Relaxed structures from a DFT study of an O vacancy near the interface of Al2O3 on Al0.25Ga0.75N(0001)

They can include metastable forms and reference structures, such as a clean host or a free molecule. Learned potentials proposed many of the starting structures, and made any amorphous part.

A periodic cell (Al71Ga56H4N75O78, charge +2), relaxed in r2SCAN:
284
Lattice="11.4785 0 0 -0.4415 11.47 0 -0.3357 -0.4538 23.5157" pbc="T T T"
N 3.489 0.891 0.009
N 5.573 3.189 0.021
N 2.528 4.008 0.129
N 10.946 4.811 0.134
N 7.837 5.509 0.062
N 0.8 10.091 0.051
N 0.353 1.691 0.199
N 8.719 2.411 0.153
N 4.709 6.302 0.218
N 6.905 8.6 0.189
N 6.531 0.17 0.318
N 1.731 7.087 0.282
N 10.033 7.857 0.325
N 3.934 9.33 0.263
N 9.117 10.927 0.33
Al 5.174 1.466 0.731
Ga 2.175 2.187 0.734
Ga 7.346 3.73 0.696
Ga 10.472 3.013 0.762
Ga 4.319 4.47 0.78
Ga 1.219 5.262 0.826
Ga 9.563 6.013 0.826
Ga 6.537 6.772 0.799
Ga 2.557 10.631 0.773
Ga 10.957 11.347 0.813
Al 8.281 0.727 0.885
Al 3.476 7.576 0.867
Ga 0.349 8.356 0.861
Ga 8.657 9.102 0.909
Al 5.656 9.846 0.872
N 5.164 1.399 2.67
N 2.148 2.171 2.702
N 10.509 2.973 2.709
N 7.389 3.731 2.686
N 4.31 4.492 2.73
N 6.516 6.803 2.744
N 3.389 7.562 2.746
N 2.544 10.673 2.724
N 8.234 0.687 2.76
N 1.234 5.307 2.769
N 9.603 6.019 2.771
N 0.386 8.31 2.797
N 8.715 9.095 2.82
N 5.65 9.896 2.753
N 10.944 11.374 2.751
Al 6.496 0.188 3.344
Al 3.437 0.935 3.342
Ga 5.632 3.196 3.327
Ga 0.359 1.701 3.359
Ga 8.727 2.478 3.358
Ga 2.543 3.977 3.351
Ga 10.942 4.749 3.386
Ga 7.824 5.505 3.367
Ga 4.745 6.285 3.362
Al 1.674 7.048 3.387
Ga 10.06 7.813 3.391
Ga 6.943 8.584 3.414
Ga 3.861 9.368 3.358
Ga 0.8 10.118 3.404
Ga 9.157 10.896 3.396
N 6.515 0.179 5.244
N 3.4 0.894 5.259
N 0.308 1.721 5.316
N 8.778 2.475 5.316
N 5.64 3.212 5.284
N 2.54 3.974 5.303
N 10.922 4.704 5.344
N 7.804 5.543 5.318
N 4.79 6.312 5.317
N 1.657 7.036 5.284
N 10.028 7.84 5.341
N 3.832 9.387 5.308
N 0.819 10.127 5.349
N 9.167 10.84 5.348
N 6.983 8.562 5.363
Ga 8.28 0.679 5.925
Ga 5.171 1.427 5.904
Ga 2.094 2.188 5.945
Al 10.499 2.956 5.947
Ga 7.41 3.73 5.918
Ga 4.316 4.504 5.892
Ga 1.217 5.252 5.948
Ga 9.601 6.024 5.917
Al 6.525 6.806 5.913
Ga 3.424 7.579 5.917
Ga 0.341 8.329 5.941
Al 8.727 9.089 5.933
Ga 5.627 9.868 5.914
Al 2.543 10.63 5.931
Ga 11.382 -0.082 5.961
N 4.27 4.488 7.838
N 6.53 6.805 7.804
N 8.747 9.103 7.833
N 2.557 10.6 7.839
N -0.064 -0.052 7.925
N 8.282 0.701 7.889
N 5.157 1.438 7.86
N 2.057 2.221 7.929
N 10.495 2.9 7.862
N 7.437 3.694 7.874
N 1.25 5.218 7.929
N 9.614 6.007 7.861
N 3.432 7.617 7.873
N 0.344 8.316 7.897
N 5.58 9.871 7.864
Ga 5.629 3.228 8.435
Ga 4.756 6.291 8.41
Ga 6.957 8.617 8.436
Ga 6.501 0.183 8.496
Ga 3.393 0.915 8.507
Al 0.328 1.687 8.536
Al 8.746 2.443 8.46
Al 2.572 3.962 8.472
Ga 10.904 4.715 8.493
Ga 7.837 5.517 8.457
Ga 1.677 7.045 8.491
Ga 10.047 7.79 8.487
Al 3.854 9.372 8.465
Ga 0.794 10.098 8.541
Ga 9.192 10.888 8.505
N 8.776 2.457 10.349
N 4.765 6.266 10.34
N 5.609 3.256 10.383
N 2.654 3.967 10.392
N 7.81 5.528 10.413
N 10.046 7.754 10.436
N 6.934 8.694 10.381
N 3.855 9.403 10.368
N 6.46 0.188 10.464
N 3.367 0.872 10.492
N 0.303 1.683 10.496
N 10.875 4.691 10.477
N 1.693 7.018 10.475
N 0.824 10.05 10.536
N 9.218 10.89 10.467
Ga 7.412 3.707 10.909
Ga 1.235 5.188 10.871
Ga 6.505 6.857 10.934
Ga 5.131 1.494 11.006
Ga 2.085 2.216 11.044
Al 10.454 2.926 11.031
Al 4.384 4.544 10.971
Ga 3.491 7.588 10.953
Ga 8.747 9.108 10.979
Al 5.591 9.899 10.994
Ga 8.271 0.681 11.067
Ga 9.54 6.003 11.141
Ga 0.326 8.239 11.09
Al 2.549 10.576 11.093
Ga -0.065 -0.156 11.211
H 8.26 0.698 12.603
O 1.167 4.976 12.718
O 6.59 7.323 12.716
O 7.371 3.375 12.757
O 4.734 4.714 12.755
O 3.873 7.48 12.772
O 9.073 8.963 12.817
O 5.324 9.894 12.754
O 4.776 1.965 12.856
O 10.42 2.952 12.871
O 2.588 10.69 12.901
O 1.877 2.392 12.996
O 9.022 6.113 12.994
O 0.202 7.857 12.99
O -0.274 10.89 13.12
Al 8.148 7.641 13.518
Al 5.728 3.353 13.608
Al 0.521 3.538 13.635
Al 0.827 6.384 13.74
Al 5.321 8.276 13.673
Al 8.787 2.839 13.76
Al 4.036 6.027 13.751
Al 4.159 10.745 13.833
Al 10.563 9.115 13.939
Al 3.345 2.128 13.951
Al 1.232 10.986 14.179
O 8.739 1.246 14.624
O -0.33 5.354 14.615
O 2.435 6.152 14.61
O 6.94 8.556 14.748
O 5.587 0.355 14.847
Al 9.343 5.712 14.754
O 3.143 0.622 14.938
O 4.193 3.443 14.874
O 5.114 6.751 14.903
O 4.171 9.288 14.901
O 9.602 7.604 14.98
O 0.769 9.414 15.028
O 6.752 2.902 15.073
O 9.108 3.943 15.078
O 9.463 10.154 15.124
Al 10.178 0.383 15.306
Al 7.092 1.075 15.427
O 0.785 3.173 15.364
O 7.549 5.818 15.474
O 0.621 0.23 15.718
Al 7.986 9.509 15.851
Al 6.524 7.178 15.979
Al 7.554 4.132 16.185
Al 4.559 0.798 16.346
Al -0.24 4.705 16.336
Al 2.319 5.788 16.281
O 7.247 10.972 16.44
Al 4.497 3.736 16.613
Al 4.38 9.266 16.581
O 10.284 1.38 16.721
Al 0.568 1.906 16.695
Al 0.405 9.984 16.651
O 9.756 5.738 16.835
O 0.802 6.014 16.892
Al 9.622 7.518 16.909
O 6.204 1.394 17.019
O 7.926 8.112 16.963
O 3.812 2.21 17.169
O 6.01 4.411 17.248
O 5.297 7.929 17.204
O 3.377 4.957 17.287
O 10.574 8.991 17.274
O 4.03 10.764 17.337
O -0.181 3.416 17.573
O 8.527 3.745 17.68
Al 7.175 0.329 17.949
Al 9.613 2.419 17.977
O 1.514 1.404 18.148
O 1.504 9.886 18.118
O 8.512 1.131 18.639
Al 9.077 5.285 18.582
Al 3.254 2.257 18.868
O 9.746 7.195 18.851
Al 5.04 7.604 18.959
Al 10.203 9.214 19.026
Al 1.537 -0.07 19.148
Al 5.901 4.569 19.086
O 3.685 8.786 19.082
O 5.905 10.765 19.116
O -0.636 10.951 19.133
O 2.103 3.645 19.229
O 8.649 10.076 19.246
Al 2.933 5.241 19.304
O 4.637 5.94 19.265
O 1.709 6.607 19.301
Al 4.113 10.62 19.283
Al 0.282 3.401 19.368
Al 1.906 8.42 19.429
O 3.402 0.519 19.495
O 10.557 2.092 19.495
O 4.783 3.213 19.523
O 10.656 4.895 19.465
Al 9.85 0.421 19.589
O 7.536 5.167 19.58
Al -0.165 6.606 19.688
O 6.462 8.069 19.796
Al 7.087 9.655 19.772
O 0.139 8.48 19.886
O 1.583 -0.355 21.009
O 6.721 2.024 21.194
O 0.536 3.567 21.229
O 3.036 5.069 21.191
O 3.987 10.508 21.188
O 9.294 0.545 21.302
O 2.057 8.605 21.272
O 3.383 2.217 21.401
Al 5.228 2.865 21.44
O 5.783 4.705 21.393
O 10.821 6.322 21.446
O 8.938 3.796 21.469
Al 7.587 5.07 21.535
O 7.222 9.695 21.527
Al 3.179 0.384 21.571
O 8.005 6.872 21.593
O 4.795 7.57 21.558
O 10.02 9.204 21.569
Al 0.482 9.511 21.633
Al 8.332 2.063 21.781
Al 2.229 3.575 21.774
Al 10.588 4.494 21.757
Al 6.607 8.01 21.777
Al 4.462 5.827 21.886
Al 3.644 8.915 21.934
Al 9.616 7.473 22.022
Al 8.749 10.409 22.036
H 0.007 1.218 22.693
H 6.231 -0.308 22.808
H 1.361 6.646 22.777

A periodic cell (Al71Ga56H4N75O78, charge +1, net moment 1 μB), relaxed in r2SCAN:
284
Lattice="11.4785 0 0 -0.4415 11.47 0 -0.3357 -0.4538 23.5157" pbc="T T T"
N 3.494 0.901 0.042
N 5.595 3.183 0.038
N 2.547 3.984 0.092
N 7.873 5.494 0.077
N 0.802 10.082 0.053
N 0.364 1.677 0.209
N 8.745 2.396 0.18
N 10.969 4.782 0.155
N 4.719 6.287 0.209
N 6.926 8.587 0.195
N 3.952 9.341 0.235
N 6.544 0.169 0.322
N 1.748 7.077 0.272
N 10.053 7.835 0.332
N 9.124 10.916 0.329
Al 5.19 1.46 0.744
Ga 2.178 2.185 0.748
Ga 7.376 3.725 0.712
Ga 10.492 2.995 0.788
Ga 4.328 4.468 0.772
Ga 1.249 5.25 0.81
Ga 9.588 5.999 0.838
Ga 6.553 6.76 0.788
Al 3.499 7.582 0.84
Ga 2.566 10.616 0.765
Ga 10.963 11.33 0.812
Al 8.295 0.712 0.895
Ga 0.366 8.347 0.857
Ga 8.674 9.086 0.906
Al 5.67 9.837 0.859
N 5.179 1.398 2.677
N 2.158 2.173 2.71
N 10.524 2.968 2.728
N 7.405 3.728 2.698
N 4.321 4.49 2.726
N 6.531 6.797 2.741
N 3.406 7.565 2.728
N 5.665 9.895 2.746
N 2.557 10.671 2.721
N 8.247 0.682 2.769
N 1.255 5.304 2.758
N 9.623 6.013 2.781
N 0.403 8.306 2.794
N 8.732 9.089 2.82
N 10.956 11.37 2.753
Al 6.509 0.183 3.347
Al 3.45 0.934 3.342
Ga 5.644 3.197 3.331
Ga 0.372 1.693 3.368
Ga 8.741 2.474 3.368
Ga 2.557 3.978 3.357
Ga 10.964 4.749 3.391
Ga 7.84 5.506 3.371
Ga 4.758 6.287 3.353
Al 1.694 7.048 3.377
Ga 10.078 7.81 3.391
Ga 6.956 8.582 3.409
Ga 3.877 9.367 3.352
Ga 0.816 10.114 3.402
Ga 9.17 10.889 3.4
N 6.526 0.183 5.246
N 3.414 0.9 5.257
N 0.321 1.723 5.321
N 8.789 2.48 5.323
N 5.65 3.219 5.285
N 2.551 3.981 5.304
N 10.939 4.711 5.346
N 7.819 5.55 5.321
N 4.802 6.32 5.311
N 1.675 7.041 5.273
N 10.045 7.842 5.338
N 3.849 9.392 5.302
N 0.836 10.129 5.346
N 6.995 8.567 5.36
N 9.178 10.841 5.35
Ga 8.29 0.682 5.928
Ga 5.183 1.433 5.908
Ga 2.107 2.194 5.948
Al 10.514 2.964 5.949
Ga 7.42 3.739 5.921
Ga 4.327 4.514 5.894
Ga 9.617 6.031 5.926
Al 6.536 6.811 5.913
Ga 3.436 7.588 5.919
Ga 0.357 8.329 5.941
Al 8.742 9.086 5.933
Ga 5.64 9.873 5.923
Al 2.561 10.636 5.928
Ga -0.082 -0.082 5.962
Ga 1.232 5.264 5.954
N 4.275 4.508 7.835
N 6.541 6.815 7.802
N 8.764 9.096 7.827
N 2.581 10.615 7.829
N -0.051 -0.05 7.918
N 8.292 0.712 7.889
N 5.169 1.454 7.862
N 2.066 2.234 7.925
N 10.507 2.915 7.858
N 7.441 3.71 7.874
N 1.26 5.241 7.927
N 9.631 6.019 7.869
N 3.441 7.637 7.873
N 0.358 8.32 7.889
N 5.595 9.886 7.876
Ga 5.629 3.248 8.439
Ga 4.763 6.313 8.414
Ga 6.975 8.624 8.441
Ga 6.511 0.204 8.513
Ga 3.404 0.929 8.512
Al 0.335 1.692 8.53
Al 8.755 2.461 8.45
Al 2.574 3.982 8.473
Ga 10.923 4.729 8.508
Ga 7.853 5.533 8.464
Ga 1.691 7.065 8.517
Ga 10.072 7.799 8.517
Al 3.866 9.388 8.481
Ga 0.822 10.099 8.529
Ga 9.2 10.882 8.489
N 8.778 2.489 10.331
N 4.772 6.3 10.336
N 5.593 3.293 10.38
N 2.646 3.997 10.378
N 7.832 5.546 10.416
N 6.951 8.702 10.377
N 3.869 9.431 10.387
N 9.211 10.876 10.434
N 6.472 0.226 10.494
N 3.373 0.903 10.489
N 0.297 1.681 10.475
N 10.898 4.705 10.486
N 1.709 7.05 10.495
N 10.08 7.765 10.47
N 0.869 10.053 10.492
Ga 7.401 3.73 10.893
Ga 1.249 5.226 10.911
Ga 6.516 6.868 10.939
Ga 8.305 0.703 11.035
Ga 5.119 1.54 11.044
Ga 2.076 2.245 11.036
Al 10.463 2.937 11.021
Al 4.361 4.587 10.968
Ga 3.508 7.614 10.999
Ga 8.757 9.104 11.013
Al 5.617 9.912 10.986
Ga -0.063 -0.189 11.143
Al 2.559 10.615 11.111
Ga 9.563 6.008 11.176
Ga 0.356 8.274 11.169
H 8.467 0.776 12.563
O 7.29 3.385 12.732
O 4.659 4.806 12.74
O 1.214 5.043 12.749
O 6.632 7.291 12.716
O 5.389 9.868 12.735
O 10.382 2.993 12.847
O 3.885 7.504 12.817
O 9.062 8.931 12.842
O 4.697 2.081 12.867
O 1.836 2.456 12.933
O -0.263 10.643 12.921
O 2.597 10.796 12.941
O 9.062 6.071 13.034
O 0.265 7.892 13.078
Al 5.616 3.493 13.571
Al 8.186 7.584 13.55
Al 8.732 2.856 13.671
Al 0.497 3.601 13.65
Al 5.382 8.219 13.707
Al 3.941 6.052 13.85
Al 0.852 6.402 13.846
Al 4.183 10.634 13.795
Al 3.245 2.242 13.981
Al 10.566 9.16 13.964
Al 1.505 -0.255 14.101
O 8.442 1.266 14.592
O -0.319 5.282 14.611
O 2.403 6.261 14.747
O 5.375 0.41 14.829
O 0.231 0.885 14.751
Al 9.388 5.639 14.829
O 7.012 8.453 14.776
O 4.052 3.585 14.877
O 5.157 6.685 14.92
O 4.391 9.291 14.925
O 9.012 3.873 15.036
O 9.726 7.614 14.997
Al 10.004 0.488 15.08
O 2.91 0.846 15.058
O 6.539 3.057 15.057
O 9.333 10.239 15.14
O 0.657 9.807 15.166
Al 6.799 1.32 15.293
O 0.929 3.315 15.358
O 7.592 5.795 15.485
Al 8.02 9.39 15.93
Al 6.559 7.113 16.023
Al 7.508 4.129 16.175
Al 0.49 1.806 16.332
Al 4.309 0.818 16.362
Al 0.021 4.709 16.356
Al 2.417 6.475 16.546
Al 5.064 9.585 16.494
O 10.198 1.352 16.573
Al 4.31 3.874 16.616
O 6.745 10.439 16.608
O 9.817 5.644 16.793
O 0.754 6.205 16.89
Al 9.814 7.461 16.899
Al 0.56 10.058 16.901
O 6.199 1.368 16.954
O 8.078 7.976 16.98
O 5.927 4.454 17.232
O 5.449 7.998 17.217
O 3.793 2.285 17.293
O 10.657 9.007 17.342
O 4.015 10.757 17.317
O 1.179 0.41 17.364
O 3.196 5.05 17.357
O -0.053 3.29 17.524
O 8.511 3.68 17.659
Al 7.08 0.253 17.909
Al 9.62 2.333 17.882
O 1.595 9.729 18.382
O 8.515 0.995 18.511
Al 9.115 5.24 18.515
O 9.794 7.116 18.836
Al 5.045 7.598 18.899
Al 1.496 -0.173 19.14
Al 3.545 2.302 19.087
Al 5.958 4.608 19.052
Al 10.182 9.116 19.083
Al 2.931 5.193 19.238
Al 3.983 10.564 19.213
O 5.814 10.796 19.175
O 3.236 0.548 19.347
Al 0.271 3.347 19.34
O 2.145 3.451 19.272
O 4.67 5.92 19.29
O 3.739 8.726 19.298
O 8.608 10.003 19.255
O -0.657 10.831 19.342
O 10.601 1.973 19.394
O 10.677 4.818 19.405
O 1.68 6.488 19.409
Al 1.936 8.306 19.489
Al 9.813 0.331 19.562
O 4.982 3.201 19.603
O 7.588 5.146 19.568
Al -0.161 6.529 19.704
O 6.447 8.053 19.821
Al 7.016 9.664 19.784
O 0.119 8.374 19.973
O 1.581 -0.35 21.057
O 0.53 3.509 21.213
O 3.089 4.988 21.151
O 3.91 10.567 21.162
O 9.284 0.522 21.285
O 6.756 1.961 21.259
O 3.45 2.173 21.331
O 2.041 8.562 21.331
O 10.777 6.227 21.448
Al 5.322 2.872 21.517
O 8.959 3.75 21.476
O 5.838 4.705 21.454
Al 7.626 5.059 21.528
O 7.184 9.7 21.543
Al 3.143 0.367 21.638
O 8.01 6.855 21.6
O 4.811 7.553 21.618
O 9.988 9.163 21.593
Al 0.47 9.486 21.617
Al 2.244 3.528 21.723
Al 8.364 2.027 21.813
Al 10.599 4.433 21.789
Al 6.607 7.992 21.764
Al 4.48 5.81 21.86
Al 3.656 8.922 21.873
Al 9.623 7.433 22.026
Al 8.732 10.383 22.028
H 0.02 1.204 22.703
H 6.25 -0.296 22.812
H 1.38 6.653 22.767

A periodic cell (Al71Ga56H4N75O78), relaxed in r2SCAN:
284
Lattice="11.4785 0 0 -0.4415 11.47 0 -0.3357 -0.4538 23.5157" pbc="T T T"
N 3.472 0.877 0.011
N 5.553 3.172 0.036
N 2.51 3.991 0.113
N 10.927 4.789 0.119
N 7.815 5.489 0.068
N 0.78 10.079 0.054
N 0.336 1.676 0.197
N 8.7 2.399 0.166
N 4.686 6.278 0.206
N 6.894 8.584 0.195
N 3.923 9.321 0.247
N 6.516 0.16 0.32
N 1.714 7.073 0.28
N 10.012 7.839 0.34
N 9.092 10.916 0.332
Al 5.153 1.451 0.725
Ga 2.164 2.171 0.718
Ga 7.324 3.715 0.694
Ga 10.457 3 0.755
Ga 4.298 4.456 0.769
Ga 1.202 5.246 0.803
Ga 9.546 5.993 0.814
Ga 6.513 6.756 0.785
Al 3.465 7.567 0.845
Ga 2.545 10.615 0.754
Ga 10.937 11.331 0.8
Al 8.263 0.715 0.885
Ga 0.333 8.345 0.852
Ga 8.64 9.09 0.907
Al 5.639 9.832 0.858
N 5.156 1.39 2.672
N 2.139 2.165 2.697
N 10.502 2.965 2.708
N 7.381 3.723 2.692
N 4.3 4.485 2.729
N 6.506 6.793 2.74
N 3.383 7.555 2.733
N 5.643 9.889 2.747
N 2.537 10.665 2.719
N 10.936 11.367 2.747
N 8.225 0.68 2.763
N 1.226 5.299 2.757
N 9.596 6.008 2.768
N 0.38 8.301 2.794
N 8.708 9.088 2.823
Al 6.488 0.181 3.339
Al 3.429 0.928 3.334
Ga 5.623 3.19 3.323
Ga 2.534 3.971 3.345
Ga 3.853 9.36 3.346
Ga 0.354 1.694 3.353
Ga 8.721 2.473 3.354
Ga 10.938 4.742 3.381
Ga 7.816 5.499 3.361
Ga 4.736 6.279 3.355
Al 1.67 7.04 3.375
Ga 10.055 7.803 3.381
Ga 6.935 8.576 3.406
Ga 0.795 10.111 3.394
Ga 9.151 10.89 3.391
N 6.516 0.178 5.24
N 3.402 0.896 5.255
N 0.311 1.722 5.315
N 8.781 2.477 5.314
N 5.641 3.214 5.282
N 2.541 3.975 5.3
N 10.926 4.704 5.342
N 7.808 5.543 5.315
N 4.791 6.312 5.314
N 1.662 7.032 5.274
N 10.033 7.836 5.334
N 3.834 9.384 5.299
N 0.824 10.124 5.342
N 9.171 10.839 5.345
N 6.985 8.56 5.357
Ga 8.283 0.68 5.921
Ga 5.174 1.43 5.902
Ga 2.098 2.192 5.948
Al 10.503 2.958 5.949
Ga 7.413 3.732 5.918
Ga 4.317 4.505 5.895
Ga 9.605 6.024 5.919
Al 6.527 6.805 5.91
Ga 3.426 7.579 5.919
Ga 0.347 8.324 5.936
Al 8.734 9.085 5.926
Ga 5.629 9.867 5.911
Al 2.55 10.63 5.924
Ga 11.389 -0.083 5.958
Ga 1.221 5.254 5.953
N 4.278 4.497 7.84
N 6.541 6.808 7.797
N 8.765 9.101 7.822
N 2.578 10.608 7.825
N -0.045 -0.048 7.918
N 8.294 0.709 7.879
N 5.171 1.451 7.854
N 2.071 2.233 7.932
N 10.506 2.907 7.863
N 7.448 3.703 7.872
N 1.261 5.227 7.931
N 9.629 6.012 7.863
N 3.44 7.623 7.874
N 0.362 8.315 7.886
N 5.591 9.877 7.859
Ga 5.641 3.242 8.445
Ga 4.768 6.302 8.419
Ga 6.972 8.621 8.43
Ga 6.513 0.193 8.495
Ga 3.411 0.921 8.507
Al 0.341 1.692 8.54
Al 8.756 2.45 8.463
Al 2.581 3.978 8.49
Ga 10.92 4.723 8.511
Ga 7.852 5.527 8.466
Ga 1.689 7.051 8.518
Ga 10.071 7.794 8.499
Al 3.866 9.379 8.474
Ga 0.821 10.095 8.537
Ga 9.206 10.891 8.491
N 8.786 2.467 10.35
N 4.787 6.283 10.34
N 5.63 3.282 10.387
N 2.667 3.994 10.41
N 7.834 5.546 10.416
N 10.085 7.764 10.444
N 6.959 8.705 10.362
N 3.875 9.417 10.372
N 9.236 10.898 10.436
N 6.481 0.206 10.453
N 3.398 0.89 10.482
N 0.323 1.693 10.493
N 10.893 4.702 10.488
N 1.713 7.028 10.496
N 0.874 10.049 10.501
Ga 7.433 3.729 10.928
Ga 1.245 5.21 10.937
Ga 5.158 1.517 11.022
Ga 2.116 2.225 11.036
Al 10.464 2.934 11.038
Al 4.406 4.571 11.001
Ga 6.524 6.876 10.952
Ga 3.516 7.603 10.986
Ga 8.772 9.118 10.971
Al 5.618 9.911 10.986
Ga 8.295 0.682 11.071
Al 2.577 10.601 11.122
Ga -0.037 -0.176 11.177
Ga 9.56 6.023 11.169
Ga 0.36 8.26 11.154
H 8.294 0.672 12.604
O 6.634 7.366 12.711
O 5.382 9.912 12.728
O 4.816 2.045 12.843
O 7.408 3.447 12.781
O 4.765 4.775 12.765
O 1.131 4.995 12.781
O 3.912 7.49 12.786
O 9.116 8.988 12.785
O 10.43 2.976 12.865
O 2.634 10.79 12.92
O 1.948 2.396 12.975
O 9.018 6.138 13.009
O 0.257 7.885 13.045
O -0.202 10.76 12.976
Al 8.179 7.717 13.533
Al 5.744 3.424 13.638
Al 0.587 3.464 13.583
Al 5.367 8.298 13.709
Al 8.8 2.909 13.818
Al 4.024 6.055 13.822
Al 4.216 10.716 13.84
Al 0.881 6.42 13.869
Al 10.612 9.229 13.925
Al 3.406 2.132 13.972
Al 1.17 11.147 14.21
O 8.718 1.313 14.623
O -0.338 5.547 14.741
O 2.461 6.193 14.685
O 5.56 0.432 14.807
Al 9.344 5.814 14.77
O 7.003 8.574 14.751
O 4.197 3.51 14.857
O 5.187 6.757 14.908
O 4.297 9.302 14.872
O 3.108 0.698 15.008
O 9.555 7.654 14.993
O 9.46 10.22 15.046
O 0.452 0.767 15.09
O 6.82 2.96 15.078
O 9.276 3.988 15.145
O 0.716 9.639 15.103
Al 10.172 0.447 15.256
O 0.69 3.294 15.33
Al 7.074 1.081 15.438
O 7.585 5.818 15.579
Al 8.053 9.533 15.864
Al 6.56 7.253 16.031
Al 10.939 4.429 16.117
Al 7.425 4.161 16.277
Al 4.508 0.745 16.368
Al 2.467 6.718 16.429
O 7.303 11.017 16.416
Al 3.948 8.916 16.549
Al 0.546 1.882 16.565
Al 4.224 3.918 16.599
O 0.8 7.211 16.658
Al 0.754 8.969 16.738
O 10.284 1.296 16.782
O 9.859 5.728 16.92
Al 9.684 7.512 16.939
O 6.157 1.351 17.025
O 7.988 8.138 16.988
O 3.787 2.283 17.143
O 5.845 4.43 17.242
O 5.395 7.981 17.234
O 3.073 5.168 17.255
O 10.532 9.029 17.313
O 3.949 10.634 17.283
O -0.213 3.413 17.547
O 8.492 3.731 17.673
Al 7.15 0.282 17.932
O 1.486 1.287 17.987
Al 9.575 2.372 17.98
O 1.507 9.711 18.268
Al 9.071 5.287 18.596
O 8.455 1.122 18.672
Al 3.254 2.215 18.831
O 9.701 7.154 18.912
Al 5.046 7.577 18.91
Al 10.196 9.246 19.038
Al 1.505 -0.147 19.058
Al 5.838 4.549 19.083
O 5.871 10.727 19.097
O 2.08 3.571 19.213
Al 2.858 5.229 19.2
Al 4.065 10.548 19.176
Al 0.252 3.373 19.342
O 4.591 5.912 19.269
O 1.593 6.533 19.314
O 3.708 8.715 19.26
O 8.619 10.07 19.287
O -0.661 10.94 19.25
O 3.371 0.489 19.447
O 10.527 2.078 19.492
O 4.772 3.163 19.54
O 10.617 4.852 19.525
Al 1.903 8.343 19.487
Al 9.814 0.406 19.603
O 7.494 5.13 19.569
Al -0.228 6.596 19.742
O 6.447 8.015 19.829
Al 7.044 9.616 19.759
O 0.087 8.446 19.959
O 1.589 -0.395 21.003
O 6.688 1.986 21.231
O 0.516 3.522 21.223
O 2.999 5.04 21.158
O 3.965 10.509 21.188
O 9.266 0.539 21.323
O 2.022 8.533 21.327
O 3.37 2.182 21.411
Al 5.196 2.834 21.42
O 5.754 4.674 21.4
Al 3.164 0.348 21.54
O 8.899 3.768 21.476
Al 7.553 5.043 21.521
O 10.785 6.292 21.489
O 7.177 9.678 21.529
O 7.981 6.836 21.611
O 4.788 7.536 21.608
O 9.974 9.185 21.617
Al 0.457 9.491 21.616
Al 2.212 3.546 21.742
Al 10.562 4.46 21.719
Al 8.302 2.04 21.79
Al 6.581 7.983 21.765
Al 4.422 5.8 21.852
Al 3.636 8.901 21.889
Al 9.584 7.457 22.033
Al 8.705 10.39 22.027
H -0.009 1.203 22.69
H 6.21 -0.317 22.809
H 1.347 6.645 22.774
